Relaxed structures from a DFT study of the CsCl-type RhAl(110) / Si-terminated fluorite NiSi2(111) junction

They can include metastable forms and reference structures, such as a clean host or a free molecule. Learned potentials proposed many of the starting structures, and made any amorphous part.

The stack (Al40Ni32Rh40Si64), relaxed in r2SCAN under constraints:
176
Lattice="9.9776 0 0 -1.6178 10.0668 0 0 0 35" pbc="T T F"
Rh 3.64 0.629 6.5
Al 8.629 0.629 6.5
Rh 0.944 1.888 6.5
Al 5.933 1.888 6.5
Al 3.236 3.146 6.5
Rh 8.225 3.146 6.5
Al 0.539 4.404 6.5
Rh 5.528 4.404 6.5
Rh 2.832 5.663 6.5
Al 7.82 5.663 6.5
Rh 0.135 6.921 6.5
Al 5.124 6.921 6.5
Al 2.427 8.179 6.5
Rh 7.416 8.179 6.5
Al -0.27 9.438 6.5
Rh 4.719 9.438 6.5
Rh 0 0 8.606
Al 4.989 0 8.606
Al 2.292 1.258 8.606
Rh 7.281 1.258 8.606
Al -0.404 2.517 8.606
Rh 4.584 2.517 8.606
Rh 1.888 3.775 8.606
Al 6.877 3.775 8.606
Rh -0.809 5.033 8.606
Al 4.18 5.033 8.606
Al 1.483 6.292 8.606
Rh 6.472 6.292 8.606
Al -1.213 7.55 8.606
Rh 3.775 7.55 8.606
Rh 1.079 8.808 8.606
Al 6.068 8.808 8.606
Rh 3.633 0.633 10.7
Al 8.637 0.625 10.7
Rh 0.944 1.892 10.725
Al 5.945 1.884 10.685
Rh 8.236 3.142 10.699
Al 3.229 3.153 10.696
Al 0.545 4.41 10.695
Rh 5.519 4.407 10.689
Rh 2.82 5.66 10.729
Al 7.819 5.664 10.683
Rh 0.134 6.925 10.731
Al 5.121 6.915 10.679
Al 2.421 8.176 10.685
Rh 7.424 8.182 10.725
Al -0.281 9.44 10.707
Rh 4.729 9.425 10.696
Al 5.011 0.017 12.755
Rh 7.296 1.24 12.768
Al 2.288 1.275 12.838
Al -0.369 2.493 12.849
Rh 4.59 2.536 12.753
Rh 1.878 3.8 12.843
Al 6.854 3.759 12.768
Rh 9.161 5.041 12.774
Rh 6.447 6.266 12.768
Rh 3.772 7.523 12.781
Rh 1.092 8.826 12.785
Al 6.099 8.792 12.84
Al 4.142 5.033 12.867
Al 1.467 6.303 12.92
Al 8.764 7.547 12.889
Rh 8.353 10.062 12.857
Rh 3.748 0.678 14.841
Rh 8.211 3.141 14.806
Al 7.754 5.597 14.811
Al 2.518 8.26 14.769
Rh 4.768 9.45 14.842
Al 5.974 1.913 14.878
Al 3.225 3.146 14.891
Al 0.402 4.439 14.885
Rh 5.459 4.384 14.912
Al 5.111 6.921 14.891
Al -0.213 9.427 14.873
Rh 1.036 1.826 15.019
Rh 7.33 8.077 15
Al 8.653 0.65 15.125
Rh 0.132 7.049 15.072
Rh 2.757 5.633 15.214
Si 5.743 9.094 16.917
Si 4.298 1.474 16.991
Si 1.537 4.11 17.035
Si 4.923 5.311 16.997
Si 8.603 6.656 16.969
Si 1.999 7.615 17.031
Si 0.727 0.423 17.056
Si 7.918 2.77 17.06
Ni 3.459 9.442 17.601
Ni 5.718 3.188 17.673
Ni 6.401 7.014 17.691
Ni -0.074 8.329 17.744
Ni 2.187 2.033 17.754
Ni -0.683 4.518 17.765
Ni 8.611 0.711 17.891
Ni 2.865 5.733 17.93
Si 6.448 1.114 18.429
Si 7.123 4.922 18.413
Si 1.331 9.976 18.433
Si 0.033 2.447 18.53
Si 3.612 3.655 18.513
Si 0.665 6.197 18.549
Si 4.268 7.46 18.455
Si 7.763 8.701 18.495
Si 5.729 3.263 20.003
Si 6.391 7.05 20.006
Si -0.06 8.317 20.047
Si 3.474 9.541 19.952
Si 8.632 0.758 20.129
Si 2.194 2.023 20.054
Si -0.709 4.534 20.061
Si 2.84 5.789 20.144
Ni 6.449 1.187 20.8
Ni 3.595 3.697 20.85
Ni 7.113 4.962 20.798
Ni 4.247 7.504 20.822
Ni 7.775 8.725 20.85
Ni 1.34 10.008 20.803
Ni 0.051 2.466 20.865
Ni 0.674 6.241 20.861
Si 0.801 0.37 21.608
Si 4.332 1.627 21.623
Si 7.856 2.885 21.599
Si 1.438 4.155 21.622
Si 4.982 5.409 21.606
Si 8.5 6.656 21.618
Si 2.083 7.938 21.606
Si 5.617 9.19 21.61
Si 6.476 1.228 23.163
Si 0.038 2.486 23.163
Si 3.577 3.744 23.163
Si 7.117 5.003 23.163
Si 0.678 6.261 23.163
Si 4.218 7.519 23.163
Si 7.757 8.778 23.163
Si 1.319 10.036 23.163
Ni 0.786 0.409 23.941
Ni 4.325 1.668 23.941
Ni 7.864 2.926 23.941
Ni 1.426 4.184 23.941
Ni 4.966 5.443 23.941
Ni 8.505 6.701 23.941
Ni 2.067 7.959 23.941
Ni 5.606 9.218 23.941
Si 8.612 0.849 24.719
Si 2.174 2.107 24.719
Si 5.713 3.366 24.719
Si -0.725 4.624 24.719
Si 2.815 5.882 24.719
Si 6.354 7.141 24.719
Si -0.084 8.399 24.719
Si 3.455 9.657 24.719
Si 0.779 0.436 26.272
Si 4.318 1.695 26.272
Si 7.858 2.953 26.272
Si 1.42 4.211 26.272
Si 4.959 5.47 26.272
Si 8.498 6.728 26.272
Si 2.06 7.986 26.272
Si 5.599 9.245 26.272
Ni 8.606 0.876 27.05
Ni 2.167 2.135 27.05
Ni 5.707 3.393 27.05
Ni -0.731 4.651 27.05
Ni 2.808 5.91 27.05
Ni 6.347 7.168 27.05
Ni -0.091 8.426 27.05
Ni 3.448 9.685 27.05
Si 2.915 0.058 27.828
Si 6.455 1.316 27.828
Si 0.016 2.574 27.828
Si 3.556 3.833 27.828
Si 7.095 5.091 27.828
Si 0.657 6.349 27.828
Si 4.196 7.608 27.828
Si 7.736 8.866 27.828

The stack (Al40Ni32Rh40Si64), relaxed in r2SCAN under constraints:
176
Lattice="9.9776 0 0 -1.6178 10.0668 0 0 0 35" pbc="T T F"
Rh 3.64 0.629 6.5
Al 8.629 0.629 6.5
Rh 0.944 1.888 6.5
Al 5.933 1.888 6.5
Al 3.236 3.146 6.5
Rh 8.225 3.146 6.5
Al 0.539 4.404 6.5
Rh 5.528 4.404 6.5
Rh 2.832 5.663 6.5
Al 7.82 5.663 6.5
Rh 0.135 6.921 6.5
Al 5.124 6.921 6.5
Al 2.427 8.179 6.5
Rh 7.416 8.179 6.5
Al -0.27 9.438 6.5
Rh 4.719 9.438 6.5
Rh 0 0 8.606
Al 4.989 0 8.606
Al 2.292 1.258 8.606
Rh 7.281 1.258 8.606
Al -0.404 2.517 8.606
Rh 4.584 2.517 8.606
Rh 1.888 3.775 8.606
Al 6.877 3.775 8.606
Rh -0.809 5.033 8.606
Al 4.18 5.033 8.606
Al 1.483 6.292 8.606
Rh 6.472 6.292 8.606
Al -1.213 7.55 8.606
Rh 3.775 7.55 8.606
Rh 1.079 8.808 8.606
Al 6.068 8.808 8.606
Rh 3.629 0.626 10.73
Al 8.628 0.631 10.683
Rh 0.943 1.892 10.731
Al 5.93 1.882 10.679
Al 3.23 3.142 10.686
Rh 8.233 3.148 10.725
Al 0.529 4.406 10.708
Rh 5.537 4.392 10.695
Rh 2.823 5.666 10.7
Al 7.828 5.658 10.698
Rh 0.136 6.925 10.725
Al 5.135 6.917 10.685
Al 2.42 8.186 10.695
Rh 7.427 8.175 10.699
Al -0.264 9.443 10.695
Rh 4.71 9.44 10.69
Rh 9.971 0.007 12.774
Rh 7.255 1.232 12.77
Rh 4.58 2.49 12.78
Rh 1.9 3.793 12.787
Al 6.909 3.758 12.837
Al 4.2 5.05 12.757
Al 1.481 6.306 12.84
Rh 6.486 6.273 12.764
Al -1.179 7.525 12.845
Rh 3.779 7.569 12.754
Rh 1.069 8.832 12.843
Al 6.042 8.792 12.768
Al 4.951 -0.001 12.87
Al 2.276 1.268 12.921
Al 9.572 2.513 12.891
Rh 9.162 5.026 12.856
Al 8.567 0.558 14.811
Al 3.326 3.224 14.77
Rh 5.58 4.414 14.838
Rh 2.939 5.712 14.848
Rh 7.397 8.171 14.802
Al 5.918 1.888 14.891
Al 0.591 4.39 14.878
Al 5.164 6.941 14.869
Al 2.409 8.181 14.896
Rh 4.649 9.415 14.917
Al -0.405 9.462 14.883
Rh 8.14 3.038 15.005
Rh 0.22 6.854 15.014
Rh 0.937 2.011 15.071
Al 7.842 5.682 15.12
Rh 3.567 0.601 15.22
Si 6.54 4.082 16.922
Si 5.721 0.296 16.997
Si 9.395 1.649 16.967
Si 2.802 2.611 17.037
Si 3.481 6.535 16.994
Si 0.719 9.176 17.043
Si -0.088 5.475 17.055
Si 7.102 7.831 17.059
Ni 4.257 4.436 17.605
Ni 7.196 2.004 17.697
Ni 0.728 3.316 17.746
Ni 4.902 8.245 17.682
Ni 1.368 7.091 17.753
Ni -1.502 9.579 17.774
Ni 3.667 0.725 17.935
Ni 7.795 5.765 17.891
Si 2.129 4.967 18.434
Si 5.633 6.171 18.431
Si 6.304 9.98 18.416
Si 5.067 2.452 18.459
Si 8.563 3.689 18.497
Si -0.786 7.504 18.529
Si 2.794 8.712 18.516
Si 1.467 1.188 18.551
Si 7.189 2.035 20.01
Si 0.739 3.302 20.05
Si 4.273 4.529 19.954
Si 4.911 8.315 20.008
Si 3.639 0.775 20.148
Si 7.814 5.81 20.129
Si 1.374 7.076 20.054
Si -1.528 9.588 20.065
Ni 5.045 2.49 20.826
Ni 2.138 4.994 20.804
Ni 5.631 6.239 20.803
Ni 6.294 10.015 20.802
Ni 1.474 1.227 20.864
Ni 8.574 3.71 20.852
Ni -0.768 7.518 20.866
Ni 2.775 8.749 20.852
Si 5.78 0.394 21.608
Si 9.299 1.641 21.62
Si 2.881 2.924 21.609
Si 6.417 4.175 21.613
Si -0.018 5.422 21.61
Si 3.513 6.679 21.624
Si 7.037 7.937 21.601
Si 0.618 9.206 21.624
Si 1.477 1.241 23.165
Si 5.016 2.5 23.165
Si 8.555 3.758 23.165
Si 2.117 5.016 23.165
Si 5.656 6.275 23.165
Si -0.782 7.533 23.165
Si 2.758 8.791 23.165
Si 6.297 10.05 23.165
Ni 5.764 0.423 23.943
Ni 9.303 1.681 23.943
Ni 2.865 2.939 23.943
Ni 6.404 4.198 23.943
Ni -0.034 5.456 23.943
Ni 3.505 6.715 23.943
Ni 7.045 7.973 23.943
Ni 0.607 9.231 23.943
Si 3.613 0.863 24.721
Si 7.152 2.121 24.721
Si 0.714 3.379 24.721
Si 4.253 4.638 24.721
Si 7.793 5.896 24.721
Si 1.354 7.154 24.721
Si 4.894 8.413 24.721
Si -1.544 9.671 24.721
Si 5.757 0.45 26.275
Si 9.297 1.708 26.275
Si 2.858 2.967 26.275
Si 6.398 4.225 26.275
Si -0.041 5.483 26.275
Si 3.499 6.742 26.275
Si 7.038 8 26.275
Si 0.6 9.258 26.275
Ni 3.606 0.89 27.052
Ni 7.146 2.148 27.052
Ni 0.707 3.406 27.052
Ni 4.247 4.665 27.052
Ni 7.786 5.923 27.052
Ni 1.348 7.182 27.052
Ni 4.887 8.44 27.052
Ni -1.551 9.698 27.052
Si 7.893 0.071 27.83
Si 1.455 1.33 27.83
Si 4.995 2.588 27.83
Si 8.534 3.846 27.83
Si 2.096 5.105 27.83
Si 5.635 6.363 27.83
Si -0.803 7.621 27.83
Si 2.736 8.88 27.83

The stack (Al40Ni32Rh40Si64), relaxed in r2SCAN under constraints:
176
Lattice="9.9776 0 0 -1.6178 10.0668 0 0 0 35" pbc="T T F"
Rh 3.64 0.629 6.5
Al 8.629 0.629 6.5
Rh 0.944 1.888 6.5
Al 5.933 1.888 6.5
Al 3.236 3.146 6.5
Rh 8.225 3.146 6.5
Al 0.539 4.404 6.5
Rh 5.528 4.404 6.5
Rh 2.832 5.663 6.5
Al 7.82 5.663 6.5
Rh 0.135 6.921 6.5
Al 5.124 6.921 6.5
Al 2.427 8.179 6.5
Rh 7.416 8.179 6.5
Al -0.27 9.438 6.5
Rh 4.719 9.438 6.5
Rh 0 0 8.606
Al 4.989 0 8.606
Al 2.292 1.258 8.606
Rh 7.281 1.258 8.606
Al -0.404 2.517 8.606
Rh 4.584 2.517 8.606
Rh 1.888 3.775 8.606
Al 6.877 3.775 8.606
Rh -0.809 5.033 8.606
Al 4.18 5.033 8.606
Al 1.483 6.292 8.606
Rh 6.472 6.292 8.606
Al -1.213 7.55 8.606
Rh 3.775 7.55 8.606
Rh 1.079 8.808 8.606
Al 6.068 8.808 8.606
Rh 3.641 0.633 10.725
Al 8.641 0.625 10.685
Rh 0.955 1.884 10.699
Al 5.925 1.895 10.696
Rh 8.215 3.148 10.689
Al 3.242 3.152 10.695
Al 0.538 4.406 10.683
Rh 5.517 4.401 10.729
Rh 2.831 5.667 10.731
Al 7.817 5.657 10.679
Rh 0.143 6.923 10.724
Al 5.118 6.917 10.686
Al 2.417 8.181 10.708
Rh 7.425 8.167 10.696
Al -0.262 9.433 10.699
Rh 4.711 9.441 10.7
Al 4.986 0.015 12.84
Al 2.327 1.234 12.847
Rh 7.286 1.277 12.754
Rh 4.575 2.54 12.844
Al 9.549 2.501 12.768
Rh 1.881 3.782 12.775
Rh 9.143 5.006 12.769
Rh 6.468 6.265 12.78
Al -1.183 7.534 12.838
Rh 3.788 7.567 12.787
Al 6.088 8.825 12.757
Rh -1.604 10.048 12.765
Al 6.838 3.774 12.87
Al 4.165 5.043 12.919
Al 1.48 6.288 12.887
Rh 1.073 8.803 12.855
Rh 0.926 1.879 14.803
Al 0.475 4.337 14.812
Al 5.213 6.998 14.77
Rh 7.465 8.189 14.84
Rh 4.827 9.485 14.846
Al 8.67 0.65 14.872
Al 5.918 1.886 14.895
Rh 8.156 3.125 14.915
Al 3.098 3.172 14.886
Al 7.806 5.662 14.89
Al 2.478 8.163 14.876
Rh 3.729 0.563 15.015
Rh 0.048 6.819 14.998
Rh 2.82 5.781 15.064
Al -0.246 9.456 15.121
Rh 5.451 4.372 15.216
Si 8.44 7.846 16.917
Si 6.996 0.231 16.993
Si 4.233 2.87 17.04
Si 7.62 4.061 16.999
Si 1.32 5.408 16.971
Si 4.697 6.375 17.037
Si 0.639 1.528 17.061
Si 1.806 9.242 17.055
Ni 6.156 8.199 17.604
Ni 8.416 1.943 17.68
Ni -0.881 5.767 17.694
Ni 2.623 7.081 17.746
Ni 4.884 0.787 17.753
Ni 2.016 3.273 17.779
Ni 5.563 4.49 17.932
Ni -0.287 9.53 17.892
Si -0.158 3.676 18.417
Si 4.027 8.73 18.434
Si 7.528 9.935 18.431
Si 2.73 1.2 18.531
Si 6.308 2.41 18.515
Si 6.966 6.215 18.457
Si 0.482 7.453 18.497
Si 3.364 4.951 18.552
Si 8.426 2.01 20.007
Si -0.891 5.797 20.008
Si 6.17 8.29 19.953
Si 4.889 0.77 20.053
Si 1.988 3.282 20.068
Si 5.535 4.536 20.146
Si 2.635 7.064 20.05
Si -0.267 9.571 20.13
Ni -0.169 3.709 20.802
Ni 6.942 6.251 20.824
Ni 4.036 8.756 20.804
Ni 7.527 10.001 20.803
Ni 2.747 1.212 20.867
Ni 6.29 2.445 20.851
Ni 3.371 4.989 20.865
Ni 0.493 7.472 20.852
Si 7.027 0.374 21.624
Si 0.574 1.632 21.6
Si 4.133 2.901 21.623
Si 7.677 4.157 21.608
Si 1.218 5.403 21.62
Si 4.779 6.685 21.608
Si 8.313 7.937 21.612
Si 1.879 9.184 21.61
Si 2.733 1.225 23.165
Si 6.272 2.483 23.165
Si -0.166 3.741 23.165
Si 3.373 5 23.165
Si 6.913 6.258 23.165
Si 0.474 7.516 23.165
Si 4.014 8.775 23.165
Si 7.553 10.033 23.165
Ni 7.02 0.406 23.943
Ni 0.582 1.664 23.943
Ni 4.121 2.923 23.943
Ni 7.661 4.181 23.943
Ni 1.222 5.439 23.943
Ni 4.762 6.698 23.943
Ni 8.301 7.956 23.943
Ni 1.863 9.214 23.943
Si 4.869 0.846 24.721
Si 8.408 2.104 24.721
Si 1.97 3.363 24.721
Si 5.51 4.621 24.721
Si -0.929 5.879 24.721
Si 2.611 7.138 24.721
Si 6.15 8.396 24.721
Si -0.288 9.654 24.721
Si 7.013 0.433 26.274
Si 0.575 1.692 26.274
Si 4.115 2.95 26.274
Si 7.654 4.208 26.274
Si 1.216 5.467 26.274
Si 4.755 6.725 26.274
Si 8.294 7.983 26.274
Si 1.856 9.242 26.274
Ni 4.862 0.873 27.052
Ni 8.402 2.131 27.052
Ni 1.964 3.39 27.052
Ni 5.503 4.648 27.052
Ni -0.935 5.906 27.052
Ni 2.604 7.165 27.052
Ni 6.143 8.423 27.052
Ni -0.295 9.682 27.052
Si 9.15 0.055 27.83
Si 2.711 1.313 27.83
Si 6.251 2.571 27.83
Si -0.187 3.83 27.83
Si 3.352 5.088 27.83
Si 6.891 6.346 27.83
Si 0.453 7.605 27.83
Si 3.992 8.863 27.83

The stack (Al39Ni32Rh39Si64), relaxed in r2SCAN under constraints:
174
Lattice="9.9776 0 0 -1.6178 10.0668 0 0 0 35" pbc="T T F"
Rh 3.64 0.629 6.5
Al 8.629 0.629 6.5
Rh 0.944 1.888 6.5
Al 5.933 1.888 6.5
Al 3.236 3.146 6.5
Rh 8.225 3.146 6.5
Al 0.539 4.404 6.5
Rh 5.528 4.404 6.5
Rh 2.832 5.663 6.5
Al 7.82 5.663 6.5
Rh 0.135 6.921 6.5
Al 5.124 6.921 6.5
Al 2.427 8.179 6.5
Rh 7.416 8.179 6.5
Al -0.27 9.438 6.5
Rh 4.719 9.438 6.5
Rh 0 0 8.606
Al 4.989 0 8.606
Al 2.292 1.258 8.606
Rh 7.281 1.258 8.606
Al -0.404 2.517 8.606
Rh 4.584 2.517 8.606
Rh 1.888 3.775 8.606
Al 6.877 3.775 8.606
Rh -0.809 5.033 8.606
Al 4.18 5.033 8.606
Al 1.483 6.292 8.606
Rh 6.472 6.292 8.606
Al -1.213 7.55 8.606
Rh 3.775 7.55 8.606
Rh 1.079 8.808 8.606
Al 6.068 8.808 8.606
Rh 3.638 0.61 10.711
Al 8.635 0.639 10.701
Rh 0.954 1.885 10.711
Al 5.935 1.895 10.703
Al 3.24 3.141 10.686
Rh 8.229 3.14 10.708
Al 0.563 4.388 10.705
Rh 5.533 4.429 10.679
Rh 2.837 5.669 10.717
Al 7.815 5.661 10.675
Rh 0.144 6.907 10.684
Al 5.105 6.928 10.701
Al 2.433 8.174 10.71
Rh 7.416 8.19 10.705
Al -0.258 9.441 10.701
Rh 4.712 9.442 10.725
Rh 4.613 2.509 12.711
Rh -0.808 5.042 12.746
Rh 0.024 0.036 12.787
Rh 7.313 1.276 12.824
Rh 1.915 3.759 12.78
Al 6.881 3.769 12.815
Rh 6.449 6.282 12.754
Al -1.176 7.546 12.756
Rh 1.085 8.787 12.799
Al 6.032 8.822 12.798
Al 4.936 0.023 12.898
Al 2.394 1.269 12.929
Al -0.375 2.522 12.864
Al 4.152 5.006 12.859
Al 1.503 6.277 12.867
Rh 3.761 7.535 12.856
Rh 7.423 8.172 14.744
Al 5.822 1.915 14.821
Al 0.572 4.383 14.798
Al 7.823 5.668 14.804
Al -0.298 9.45 14.811
Rh 5.549 4.328 14.869
Rh 0.113 6.892 14.933
Rh 4.66 9.472 14.893
Al 8.592 0.578 14.954
Rh 1.021 1.94 14.971
Rh 8.294 3.193 14.966
Rh 2.839 5.613 15.023
Al 5.226 6.889 14.952
Al 2.388 8.262 14.982
Si 2.891 3.337 16.27
Si 5.965 0.584 16.943
Si 9.473 2.004 16.852
Si 6.581 4.424 16.927
Si 0.128 5.765 17.002
Si 3.666 6.839 16.962
Si 7.176 8.216 17.007
Si 0.846 9.467 16.979
Ni 5.091 2.732 17.431
Ni 1.68 1.517 17.617
Ni 2.973 8.96 17.62
Ni 8.112 0.278 17.735
Ni 8.704 4.025 17.665
Ni 2.252 5.211 17.696
Ni -0.607 7.819 17.705
Ni 5.803 6.502 17.766
Si 3.816 1.035 18.312
Si 7.275 2.333 18.338
Si 0.897 3.538 18.382
Si 4.402 4.755 18.384
Si 7.962 6.099 18.395
Si 1.55 7.324 18.415
Si 5.108 8.597 18.427
Si -1.346 9.898 18.386
Si 5.165 2.71 19.836
Si 1.673 1.478 19.895
Si 8.735 3.97 19.944
Si 2.946 8.993 19.942
Si 8.101 0.201 19.997
Si 2.304 5.196 19.959
Si 5.821 6.463 20.01
Si -0.594 7.753 19.977
Ni 3.819 1.006 20.694
Ni 7.311 2.292 20.707
Ni 0.895 3.525 20.746
Ni 7.996 6.053 20.739
Ni 1.563 7.294 20.74
Ni -1.323 9.835 20.736
Ni 4.446 4.753 20.752
Ni 5.09 8.566 20.764
Si 5.956 0.584 21.514
Si 9.484 1.84 21.503
Si 3.057 3.07 21.509
Si 6.599 4.352 21.517
Si 0.164 5.606 21.515
Si 3.71 6.851 21.516
Si 7.249 8.133 21.51
Si 0.82 9.385 21.512
Si 3.827 0.986 23.065
Si 7.366 2.244 23.065
Si 0.928 3.502 23.065
Si 4.467 4.761 23.065
Si 8.007 6.019 23.065
Si 1.569 7.277 23.065
Si 5.108 8.536 23.065
Si -1.33 9.794 23.065
Ni 5.978 0.546 23.842
Ni 9.517 1.804 23.842
Ni 3.079 3.062 23.842
Ni 6.619 4.321 23.842
Ni 0.18 5.579 23.842
Ni 3.72 6.837 23.842
Ni 7.259 8.096 23.842
Ni 0.821 9.354 23.842
Si 8.129 0.106 24.62
Si 1.691 1.364 24.62
Si 5.23 2.623 24.62
Si 8.77 3.881 24.62
Si 2.331 5.139 24.62
Si 5.871 6.398 24.62
Si -0.568 7.656 24.62
Si 2.972 8.914 24.62
Si 5.985 0.518 26.174
Si 9.524 1.777 26.174
Si 3.086 3.035 26.174
Si 6.625 4.294 26.174
Si 0.187 5.552 26.174
Si 3.726 6.81 26.174
Si 7.266 8.069 26.174
Si 0.827 9.327 26.174
Ni 8.136 0.079 26.951
Ni 1.697 1.337 26.951
Ni 5.237 2.595 26.951
Ni 8.776 3.854 26.951
Ni 2.338 5.112 26.951
Ni 5.877 6.37 26.951
Ni -0.561 7.629 26.951
Ni 2.978 8.887 26.951
Si 3.848 0.897 27.729
Si 7.388 2.155 27.729
Si 0.95 3.414 27.729
Si 4.489 4.672 27.729
Si 8.028 5.931 27.729
Si 1.59 7.189 27.729
Si 5.129 8.447 27.729
Si -1.309 9.706 27.729

The stack (Al39Ni32Rh39Si64), relaxed in r2SCAN under constraints:
174
Lattice="9.9776 0 0 -1.6178 10.0668 0 0 0 35" pbc="T T F"
Rh 3.64 0.629 6.5
Al 8.629 0.629 6.5
Rh 0.944 1.888 6.5
Al 5.933 1.888 6.5
Al 3.236 3.146 6.5
Rh 8.225 3.146 6.5
Al 0.539 4.404 6.5
Rh 5.528 4.404 6.5
Rh 2.832 5.663 6.5
Al 7.82 5.663 6.5
Rh 0.135 6.921 6.5
Al 5.124 6.921 6.5
Al 2.427 8.179 6.5
Rh 7.416 8.179 6.5
Al -0.27 9.438 6.5
Rh 4.719 9.438 6.5
Rh 0 0 8.606
Al 4.989 0 8.606
Al 2.292 1.258 8.606
Rh 7.281 1.258 8.606
Al -0.404 2.517 8.606
Rh 4.584 2.517 8.606
Rh 1.888 3.775 8.606
Al 6.877 3.775 8.606
Rh -0.809 5.033 8.606
Al 4.18 5.033 8.606
Al 1.483 6.292 8.606
Rh 6.472 6.292 8.606
Al -1.213 7.55 8.606
Rh 3.775 7.55 8.606
Rh 1.079 8.808 8.606
Al 6.068 8.808 8.606
Rh 3.653 0.629 10.712
Al 8.632 0.63 10.696
Rh 0.939 1.89 10.681
Al 5.953 1.889 10.711
Rh 8.229 3.146 10.709
Al 3.231 3.151 10.682
Al 0.535 4.398 10.682
Rh 5.525 4.398 10.713
Rh 2.835 5.671 10.723
Al 7.82 5.653 10.684
Rh 0.148 6.913 10.705
Al 5.11 6.927 10.699
Al 2.431 8.184 10.709
Rh 7.4 8.17 10.687
Al -0.271 9.437 10.712
Rh 4.721 9.445 10.701
Rh 0.008 0 12.746
Rh 6.466 6.282 12.747
Al -1.2 7.561 12.744
Al 2.281 1.233 12.777
Rh 7.277 1.265 12.79
Rh 4.572 2.548 12.777
Rh 1.859 3.776 12.759
Rh 9.169 5 12.778
Rh 3.779 7.562 12.822
Rh 1.1 8.795 12.807
Al 9.518 2.473 12.897
Al 6.882 3.774 12.886
Al 4.142 5.056 12.89
Al 1.553 6.274 12.9
Al 6.057 8.863 12.858
Al 3.411 10.053 12.866
Al 5.902 1.901 14.783
Al 3.158 3.14 14.757
Al 7.898 5.739 14.78
Rh 0.16 6.925 14.823
Al 5.209 6.877 14.805
Rh 7.459 8.159 14.777
Rh 3.647 0.655 14.863
Rh 0.95 1.921 14.854
Al 0.568 4.437 14.913
Al -0.352 9.498 14.903
Rh 5.502 4.443 15.011
Al 2.388 8.181 15.046
Rh 8.2 3.2 15.104
Rh 4.723 9.337 15.06
Si 0.068 2.563 16.869
Si 7.2 4.79 16.906
Si 0.883 6.282 16.907
Si 7.871 8.799 16.927
Si 6.69 1.139 16.963
Si 3.861 3.818 16.964
Si 4.305 7.695 16.981
Si 1.488 10.04 17.003
Ni 0.935 0.429 17.598
Ni 1.595 4.186 17.641
Ni 8.623 6.648 17.566
Ni 4.503 1.668 17.701
Ni 5.119 5.533 17.663
Ni 8.007 2.877 17.808
Ni 2.203 7.965 17.78
Ni 5.771 9.23 17.775
Si 8.799 0.838 18.425
Si 2.328 2.118 18.378
Si -0.554 4.624 18.388
Si 2.963 5.883 18.391
Si 6.526 7.148 18.399
Si 0.024 8.383 18.356
Si 5.852 3.366 18.451
Si 3.605 9.68 18.485
Si 0.939 0.454 19.928
Si 1.592 4.213 19.945
Si 8.646 6.719 19.907
Si 4.467 1.696 19.997
Si 8.021 2.943 20.036
Si 5.125 5.49 19.96
Si 2.213 7.99 20.035
Si 5.762 9.246 20.026
Ni -0.561 4.665 20.747
Ni 0.038 8.431 20.725
Ni 8.78 0.865 20.777
Ni 2.322 2.133 20.758
Ni 5.854 3.404 20.771
Ni 2.976 5.897 20.761
Ni 6.518 7.166 20.765
Ni 3.609 9.69 20.803
Si 3.058 0.052 21.538
Si 6.619 1.32 21.544
Si 0.181 2.578 21.537
Si 3.706 3.83 21.544
Si 7.26 5.093 21.539
Si 0.817 6.355 21.53
Si 4.359 7.597 21.542
Si 7.898 8.861 21.551
Si 8.756 0.899 23.093
Si 2.318 2.157 23.093
Si 5.857 3.416 23.093
Si -0.581 4.674 23.093
Si 2.958 5.932 23.093
Si 6.498 7.191 23.093
Si 0.06 8.449 23.093
Si 3.599 9.707 23.093
Ni 3.066 0.081 23.87
Ni 6.605 1.339 23.87
Ni 0.167 2.597 23.87
Ni 3.706 3.856 23.87
Ni 7.246 5.114 23.87
Ni 0.807 6.372 23.87
Ni 4.347 7.631 23.87
Ni 7.886 8.889 23.87
Si 0.915 0.52 24.648
Si 4.454 1.779 24.648
Si 7.993 3.037 24.648
Si 1.555 4.295 24.648
Si 5.095 5.554 24.648
Si 8.634 6.812 24.648
Si 2.196 8.07 24.648
Si 5.735 9.329 24.648
Si 3.059 0.108 26.202
Si 6.599 1.366 26.202
Si 0.16 2.624 26.202
Si 3.7 3.883 26.202
Si 7.239 5.141 26.202
Si 0.801 6.399 26.202
Si 4.34 7.658 26.202
Si 7.88 8.916 26.202
Ni 0.908 0.548 26.98
Ni 4.448 1.806 26.98
Ni 7.987 3.064 26.98
Ni 1.549 4.323 26.98
Ni 5.088 5.581 26.98
Ni 8.627 6.839 26.98
Ni 2.189 8.098 26.98
Ni 5.729 9.356 26.98
Si 8.735 0.987 27.757
Si 2.297 2.246 27.757
Si 5.836 3.504 27.757
Si -0.602 4.762 27.757
Si 2.937 6.021 27.757
Si 6.476 7.279 27.757
Si 0.038 8.537 27.757
Si 3.578 9.796 27.757
